Relaxed structures from a DFT study of these cases:
- a 2-atom Pt cluster on 4H-SiC(0001), with one H on each top Si atom
- a single Pt adatom on 4H-SiC(0001), with one H on each top Si atom
- a 3-atom Pt cluster on 4H-SiC(0001), with one H on each top Si atom

They can include metastable forms and reference structures, such as a clean host or a free molecule. Learned potentials proposed many of the starting structures, and made any amorphous part.

A slab (C48H24Pt2Si48), relaxed in PBEsol with the first 36 atoms held:
122
Lattice="10.6518 0 0 -5.3259 9.2248 0 0 0 29.3" pbc="T T F"
H 0 0 2
H 5.326 0 2
H 2.663 1.537 2
H 7.989 1.537 2
H 0 3.075 2
H 5.326 3.075 2
H -2.663 4.612 2
H 2.663 4.612 2
H 0 6.15 2
H 5.326 6.15 2
H -2.663 7.687 2
H 2.663 7.687 2
C 0 0 3.098
C 5.326 0 3.098
C 2.663 1.537 3.098
C 7.989 1.537 3.098
C 0 3.075 3.098
C 5.326 3.075 3.098
C -2.663 4.612 3.098
C 2.663 4.612 3.098
C 0 6.15 3.098
C 5.326 6.15 3.098
C -2.663 7.687 3.098
C 2.663 7.687 3.098
Si 3.551 0 3.729
Si 8.876 0 3.729
Si 0.888 1.537 3.729
Si 6.214 1.537 3.729
Si -1.775 3.075 3.729
Si 3.551 3.075 3.729
Si 0.888 4.612 3.729
Si 6.214 4.612 3.729
Si -1.775 6.15 3.729
Si 3.551 6.15 3.729
Si -4.438 7.687 3.729
Si 0.888 7.687 3.729
C 0.886 1.539 5.616
C 6.216 1.532 5.613
C 3.551 3.075 5.616
C 8.873 3.075 5.619
C 0.884 4.613 5.614
C 6.215 4.613 5.615
C -1.773 6.149 5.626
C 3.552 6.152 5.615
C -4.434 7.693 5.613
C 0.889 7.684 5.619
C -1.775 9.223 5.618
C 3.55 9.224 5.624
Si 0.002 0.001 6.25
Si 2.661 1.536 6.242
Si -0.004 3.076 6.245
Si 5.331 3.07 6.234
Si 2.658 4.615 6.237
Si 5.331 6.158 6.236
Si 0.001 9.221 6.246
Si 7.987 1.538 6.253
Si 7.987 4.612 6.256
Si 0.004 6.149 6.258
Si -2.662 7.688 6.255
Si 2.662 7.684 6.255
C 0.003 0.003 8.135
C 2.66 1.535 8.126
C 7.985 1.539 8.142
C -0.006 3.077 8.127
C 5.332 3.066 8.111
C 2.658 4.614 8.116
C 7.984 4.613 8.148
C 5.333 6.164 8.111
C -2.662 7.688 8.144
C 2.661 7.681 8.146
C 0.002 9.218 8.128
C 0.009 6.147 8.151
Si 4.438 1.531 8.744
Si 1.77 3.076 8.746
Si 4.447 4.617 8.693
Si 1.776 0.002 8.78
Si -0.889 1.539 8.769
Si 7.095 3.075 8.783
Si -0.891 4.612 8.779
Si 1.786 6.139 8.8
Si 7.095 6.154 8.786
Si -0.885 7.684 8.778
Si 4.44 7.691 8.771
Si 1.775 9.221 8.776
C 4.464 4.626 10.541
C 4.435 1.528 10.634
C 1.763 3.079 10.633
C 1.78 0.008 10.686
C 9.758 1.544 10.657
C 7.08 3.076 10.705
C -0.897 4.613 10.67
C 1.801 6.122 10.737
C 7.09 6.159 10.687
C -0.879 7.682 10.67
C 4.444 7.7 10.656
C 1.776 9.217 10.664
Si 5.27 3.092 11.21
Si 10.646 0.008 11.29
Si 7.986 1.528 11.289
Si 2.667 1.563 11.262
Si -0.006 3.078 11.273
Si 2.742 4.565 11.256
Si 7.979 4.625 11.31
Si 0 6.14 11.306
Si 5.3 6.146 11.306
Si -2.658 7.688 11.301
Si 2.686 7.69 11.321
Si 0.004 9.223 11.273
H 5.316 0.032 12.778
H 10.625 0.042 12.789
H 8.002 1.512 12.792
H 2.716 1.655 12.815
H 5.198 3.049 12.835
H 0.014 3.066 12.776
H -2.643 4.625 12.81
H -0.041 6.144 12.808
H -2.628 7.695 12.801
H 2.682 7.762 12.82
Pt 3.502 3.603 13.22
Pt 4.802 5.856 13.432
H 5.751 7.094 13.636
H 2.165 4.179 13.805

A slab (C48H24Pt2Si48), relaxed in rev-vdW-DF2 with the first 36 atoms held:
122
Lattice="10.6518 0 0 -5.3259 9.2248 0 0 0 29.3" pbc="T T F"
H 0 0 2
H 5.326 0 2
H 2.663 1.537 2
H 7.989 1.537 2
H 0 3.075 2
H 5.326 3.075 2
H -2.663 4.612 2
H 2.663 4.612 2
H 0 6.15 2
H 5.326 6.15 2
H -2.663 7.687 2
H 2.663 7.687 2
C 0 0 3.098
C 5.326 0 3.098
C 2.663 1.537 3.098
C 7.989 1.537 3.098
C 0 3.075 3.098
C 5.326 3.075 3.098
C -2.663 4.612 3.098
C 2.663 4.612 3.098
C 0 6.15 3.098
C 5.326 6.15 3.098
C -2.663 7.687 3.098
C 2.663 7.687 3.098
Si 3.551 0 3.729
Si 8.876 0 3.729
Si 0.888 1.537 3.729
Si 6.214 1.537 3.729
Si -1.775 3.075 3.729
Si 3.551 3.075 3.729
Si 0.888 4.612 3.729
Si 6.214 4.612 3.729
Si -1.775 6.15 3.729
Si 3.551 6.15 3.729
Si -4.438 7.687 3.729
Si 0.888 7.687 3.729
C 0.886 1.538 5.623
C 6.215 1.534 5.621
C 3.551 3.075 5.623
C 8.874 3.075 5.626
C 0.885 4.612 5.622
C 6.215 4.613 5.623
C -1.773 6.148 5.631
C 3.551 6.151 5.623
C -4.435 7.691 5.621
C 0.888 7.685 5.626
C -1.775 9.223 5.624
C 3.549 9.224 5.629
Si 5.329 3.071 6.249
Si 0 0.001 6.26
Si 2.662 1.536 6.255
Si 7.987 1.538 6.263
Si -0.003 3.075 6.258
Si 2.659 4.614 6.252
Si 7.987 4.612 6.266
Si 0.004 6.148 6.267
Si 5.33 6.156 6.251
Si -2.662 7.686 6.263
Si 2.662 7.684 6.266
Si 0.001 9.222 6.258
C 0 0.002 8.149
C 2.66 1.535 8.144
C -0.004 3.077 8.146
C 5.33 3.068 8.135
C 2.66 4.613 8.138
C 5.333 6.162 8.133
C 0.001 9.221 8.146
C 7.985 1.539 8.157
C 7.985 4.612 8.163
C 0.008 6.147 8.165
C -2.661 7.685 8.156
C 2.66 7.681 8.163
Si 4.446 4.62 8.731
Si -0.889 1.539 8.79
Si 4.436 1.532 8.774
Si 1.772 3.074 8.774
Si 7.095 3.075 8.802
Si -0.89 4.612 8.8
Si 1.784 6.14 8.817
Si 7.098 6.152 8.805
Si -0.884 7.685 8.795
Si 4.439 7.69 8.795
Si -3.552 9.222 8.792
Si 1.775 9.223 8.795
C 4.463 4.628 10.592
C 4.43 1.53 10.673
C 9.758 1.544 10.683
C 1.765 3.07 10.671
C 7.084 3.076 10.731
C -0.893 4.613 10.696
C -3.553 6.158 10.711
C -0.876 7.684 10.691
C 4.439 7.699 10.69
C -3.552 9.222 10.693
C 1.774 9.221 10.689
C 1.797 6.125 10.757
Si 5.279 3.091 11.248
Si -0.004 0.008 11.321
Si 2.655 1.538 11.298
Si 7.987 1.529 11.323
Si -0.006 3.076 11.311
Si -2.668 4.624 11.344
Si 2.727 4.566 11.29
Si 0 6.142 11.337
Si 5.313 6.153 11.347
Si -2.653 7.69 11.326
Si 2.677 7.693 11.348
Si 0.003 9.224 11.309
H 5.32 0.022 12.811
H -0.012 0.059 12.815
H 7.999 1.515 12.823
H 2.664 1.558 12.816
H 0.002 3.064 12.81
H 5.143 3.082 12.836
H -2.632 4.619 12.84
H -0.034 6.149 12.836
H -2.602 7.716 12.821
H 2.654 7.763 12.843
Pt 3.463 3.826 13.345
Pt 4.959 5.975 13.53
H 6.039 7.101 13.721
H 2.185 4.478 13.962

A slab (C48H24Pt3Si48), relaxed in r2SCAN+rVV10 with the first 36 atoms held:
123
Lattice="10.6518 0 0 -5.3259 9.2248 0 0 0 29.3" pbc="T T F"
H 0 0 2
H 5.326 0 2
H 2.663 1.537 2
H 7.989 1.537 2
H 0 3.075 2
H 5.326 3.075 2
H -2.663 4.612 2
H 2.663 4.612 2
H 0 6.15 2
H 5.326 6.15 2
H -2.663 7.687 2
H 2.663 7.687 2
C 0 0 3.098
C 5.326 0 3.098
C 2.663 1.537 3.098
C 7.989 1.537 3.098
C 0 3.075 3.098
C 5.326 3.075 3.098
C -2.663 4.612 3.098
C 2.663 4.612 3.098
C 0 6.15 3.098
C 5.326 6.15 3.098
C -2.663 7.687 3.098
C 2.663 7.687 3.098
Si 3.551 0 3.729
Si 8.876 0 3.729
Si 0.888 1.537 3.729
Si 6.214 1.537 3.729
Si -1.775 3.075 3.729
Si 3.551 3.075 3.729
Si 0.888 4.612 3.729
Si 6.214 4.612 3.729
Si -1.775 6.15 3.729
Si 3.551 6.15 3.729
Si -4.438 7.687 3.729
Si 0.888 7.687 3.729
C 3.552 -0.001 5.617
C 8.877 0.002 5.614
C 0.888 1.538 5.617
C 6.214 1.538 5.619
C -1.775 3.074 5.619
C 3.552 3.074 5.614
C 0.888 4.612 5.617
C 6.215 4.612 5.619
C -1.777 6.149 5.614
C 3.551 6.15 5.617
C 0.888 7.687 5.617
C 6.213 7.687 5.617
Si 0 0.001 6.244
Si 5.328 0 6.248
Si 2.664 1.538 6.244
Si 7.988 1.536 6.248
Si 0 3.076 6.248
Si 5.325 3.076 6.248
Si -2.661 4.612 6.248
Si 2.666 4.61 6.241
Si -0.003 6.149 6.241
Si 5.326 6.149 6.248
Si -2.663 7.686 6.244
Si 2.664 7.691 6.242
C -0.001 0.002 8.125
C 5.329 0 8.135
C 2.665 1.537 8.125
C 7.988 1.534 8.132
C -0.001 3.077 8.135
C 5.324 3.078 8.132
C -2.659 4.613 8.132
C 2.666 4.608 8.122
C -0.004 6.15 8.122
C 5.325 6.148 8.134
C -2.664 7.686 8.125
C 2.666 7.691 8.122
Si 1.776 6.15 8.732
Si 1.776 0 8.757
Si -0.888 1.537 8.766
Si 4.439 1.538 8.766
Si 1.777 3.073 8.761
Si 7.101 3.075 8.761
Si -0.885 4.615 8.776
Si 4.435 4.613 8.776
Si -3.549 6.149 8.766
Si -0.889 7.687 8.761
Si 4.439 7.689 8.761
Si 1.777 9.221 8.776
C 1.776 0 10.64
C 7.102 3.075 10.642
C 1.776 6.15 10.6
C 4.439 1.54 10.657
C 9.762 1.537 10.657
C 1.776 3.067 10.654
C -0.882 4.618 10.686
C 4.431 4.614 10.686
C -3.549 6.148 10.657
C -0.894 7.69 10.654
C 4.445 7.692 10.654
C 1.778 9.217 10.686
Si 0.006 0.003 11.269
Si 5.319 0 11.282
Si 2.663 1.53 11.269
Si 7.989 1.545 11.277
Si 0.004 3.068 11.282
Si 5.333 3.071 11.277
Si 2.642 4.621 11.278
Si 7.983 4.608 11.277
Si 0.019 6.164 11.278
Si 5.33 6.156 11.282
Si -2.669 7.691 11.269
Si 2.666 7.665 11.278
H 0.038 0.006 12.758
H 5.281 0.018 12.776
H 2.65 1.501 12.758
H 7.985 1.598 12.765
H 0.007 3.027 12.776
H 5.381 3.048 12.764
H 7.939 4.578 12.764
H 5.364 6.18 12.776
H -2.687 7.717 12.758
Pt 2.18 4.694 13.484
Pt 0.313 6.528 13.484
Pt 2.834 7.227 13.484
H 3.478 3.849 13.662
H -1.068 5.826 13.663
H 2.917 8.774 13.663

A slab (C48H24Pt3Si48), relaxed in PBEsol with the first 36 atoms held:
123
Lattice="10.6518 0 0 -5.3259 9.2248 0 0 0 29.3" pbc="T T F"
H 0 0 2
H 5.326 0 2
H 2.663 1.537 2
H 7.989 1.537 2
H 0 3.075 2
H 5.326 3.075 2
H -2.663 4.612 2
H 2.663 4.612 2
H 0 6.15 2
H 5.326 6.15 2
H -2.663 7.687 2
H 2.663 7.687 2
C 0 0 3.098
C 5.326 0 3.098
C 2.663 1.537 3.098
C 7.989 1.537 3.098
C 0 3.075 3.098
C 5.326 3.075 3.098
C -2.663 4.612 3.098
C 2.663 4.612 3.098
C 0 6.15 3.098
C 5.326 6.15 3.098
C -2.663 7.687 3.098
C 2.663 7.687 3.098
Si 3.551 0 3.729
Si 8.876 0 3.729
Si 0.888 1.537 3.729
Si 6.214 1.537 3.729
Si -1.775 3.075 3.729
Si 3.551 3.075 3.729
Si 0.888 4.612 3.729
Si 6.214 4.612 3.729
Si -1.775 6.15 3.729
Si 3.551 6.15 3.729
Si -4.438 7.687 3.729
Si 0.888 7.687 3.729
C 8.876 0.003 5.614
C 0.889 1.539 5.618
C 6.214 1.539 5.621
C 3.554 3.073 5.614
C 8.876 3.074 5.621
C 0.888 4.611 5.617
C 6.215 4.612 5.621
C -1.778 6.148 5.614
C 3.552 6.15 5.617
C 0.887 7.687 5.617
C 6.212 7.687 5.618
C -1.774 9.223 5.618
Si -0.001 0.002 6.244
Si 2.666 1.537 6.244
Si 2.667 4.609 6.24
Si -0.004 6.148 6.24
Si -2.664 7.685 6.244
Si 2.664 7.692 6.24
Si 5.328 0 6.25
Si 7.988 1.536 6.253
Si -0.001 3.076 6.25
Si 5.326 3.076 6.253
Si -2.661 4.612 6.253
Si 5.326 6.148 6.25
C -0.001 0.005 8.125
C 5.33 0 8.138
C 2.668 1.536 8.125
C 7.987 1.534 8.143
C -0.002 3.078 8.138
C 5.325 3.078 8.143
C -2.659 4.612 8.143
C 2.667 4.607 8.121
C -0.006 6.149 8.12
C 5.325 6.146 8.138
C -2.667 7.684 8.125
C 2.666 7.693 8.121
Si 1.776 6.15 8.722
Si 1.776 0 8.755
Si -0.888 1.539 8.775
Si 4.441 1.537 8.775
Si 1.778 3.071 8.758
Si 7.102 3.075 8.776
Si -0.883 4.617 8.784
Si 4.433 4.613 8.784
Si 7.1 6.148 8.775
Si -0.892 7.687 8.758
Si 4.441 7.691 8.758
Si 1.778 9.219 8.784
C 1.776 0 10.636
C 1.781 3.062 10.644
C 1.776 6.15 10.586
C -0.901 7.688 10.644
C 4.446 7.698 10.644
C -0.888 1.543 10.671
C 4.444 1.535 10.67
C 7.101 3.075 10.664
C -0.878 4.622 10.699
C 4.425 4.616 10.699
C 7.097 6.146 10.671
C 1.779 9.211 10.699
Si 0.009 0.004 11.27
Si 2.662 1.527 11.27
Si 7.99 1.54 11.294
Si 0.018 3.075 11.291
Si 5.328 3.073 11.294
Si 2.629 4.62 11.276
Si 7.986 4.612 11.294
Si 0.025 6.175 11.276
Si 5.317 6.165 11.291
Si -2.671 7.693 11.27
Si 2.673 7.654 11.276
Si -0.008 9.209 11.291
H 2.637 1.495 12.772
H 7.989 1.572 12.797
H 0.064 3.05 12.805
H 5.357 3.058 12.797
H 7.959 4.594 12.797
H 5.317 6.217 12.805
H -2.685 7.73 12.772
H -5.277 9.223 12.772
H -0.054 9.183 12.805
Pt 2.031 4.67 13.45
Pt 0.366 6.667 13.451
Pt 2.928 7.111 13.451
H 3.238 3.677 13.609
H -1.097 6.114 13.608
H 3.182 8.654 13.609

A slab (C48H24Pt3Si48), relaxed in rev-vdW-DF2 with the first 36 atoms held:
123
Lattice="10.6518 0 0 -5.3259 9.2248 0 0 0 29.3" pbc="T T F"
H 0 0 2
H 5.326 0 2
H 2.663 1.537 2
H 7.989 1.537 2
H 0 3.075 2
H 5.326 3.075 2
H -2.663 4.612 2
H 2.663 4.612 2
H 0 6.15 2
H 5.326 6.15 2
H -2.663 7.687 2
H 2.663 7.687 2
C 0 0 3.098
C 5.326 0 3.098
C 2.663 1.537 3.098
C 7.989 1.537 3.098
C 0 3.075 3.098
C 5.326 3.075 3.098
C -2.663 4.612 3.098
C 2.663 4.612 3.098
C 0 6.15 3.098
C 5.326 6.15 3.098
C -2.663 7.687 3.098
C 2.663 7.687 3.098
Si 3.551 0 3.729
Si 8.876 0 3.729
Si 0.888 1.537 3.729
Si 6.214 1.537 3.729
Si -1.775 3.075 3.729
Si 3.551 3.075 3.729
Si 0.888 4.612 3.729
Si 6.214 4.612 3.729
Si -1.775 6.15 3.729
Si 3.551 6.15 3.729
Si -4.438 7.687 3.729
Si 0.888 7.687 3.729
C 3.552 -0.001 5.625
C 8.877 0.001 5.621
C 0.888 1.538 5.625
C 6.213 1.538 5.626
C -1.775 3.074 5.626
C 3.552 3.074 5.621
C 0.888 4.612 5.625
C 6.215 4.612 5.626
C -1.776 6.149 5.621
C 3.551 6.15 5.625
C 0.888 7.687 5.625
C 6.213 7.687 5.625
Si 0 0.001 6.258
Si 5.327 0 6.262
Si 2.664 1.538 6.258
Si 7.988 1.536 6.262
Si 0 3.076 6.262
Si 5.325 3.076 6.261
Si -2.661 4.612 6.261
Si 2.666 4.61 6.256
Si -0.003 6.149 6.256
Si 5.326 6.148 6.262
Si -2.663 7.686 6.258
Si 2.664 7.691 6.256
C -0.001 0.001 8.145
C 2.665 1.537 8.145
C 2.666 4.608 8.144
C -0.005 6.15 8.144
C -2.664 7.686 8.146
C 2.666 7.691 8.144
C 5.328 0 8.156
C 7.988 1.534 8.153
C -0.001 3.077 8.156
C 5.324 3.078 8.153
C -2.659 4.613 8.153
C 5.325 6.148 8.156
Si 1.776 0 8.782
Si 4.439 1.539 8.792
Si 9.763 1.537 8.792
Si 1.777 3.073 8.788
Si 7.102 3.075 8.787
Si -0.885 4.615 8.803
Si 4.435 4.613 8.803
Si -3.549 6.149 8.792
Si 1.776 6.15 8.758
Si -0.89 7.688 8.788
Si 4.44 7.689 8.788
Si 1.777 9.221 8.803
C 1.776 6.15 10.635
C 1.776 0 10.671
C 4.439 1.54 10.689
C 9.762 1.537 10.689
C 1.776 3.067 10.688
C 7.102 3.075 10.674
C -0.882 4.618 10.721
C 4.431 4.614 10.721
C -3.549 6.148 10.689
C -0.894 7.69 10.688
C 4.445 7.692 10.688
C 1.778 9.217 10.721
Si 0.007 0.004 11.309
Si 5.318 0.001 11.325
Si 2.664 1.529 11.309
Si 7.989 1.546 11.317
Si 0.004 3.067 11.325
Si 5.334 3.071 11.317
Si 2.642 4.621 11.318
Si 7.982 4.608 11.317
Si 0.019 6.164 11.318
Si 5.331 6.157 11.325
Si -2.67 7.691 11.309
Si 2.667 7.664 11.318
H 0.043 0.01 12.807
H 5.277 0.023 12.827
H 2.651 1.495 12.807
H 7.986 1.601 12.815
H 0.004 3.021 12.827
H 5.383 3.046 12.815
H 7.936 4.577 12.815
H 5.371 6.18 12.827
H -2.693 7.72 12.807
Pt 2.188 4.686 13.543
Pt 0.302 6.524 13.543
Pt 2.837 7.238 13.543
H 3.496 3.827 13.714
H -1.096 5.822 13.714
H 2.928 8.801 13.714
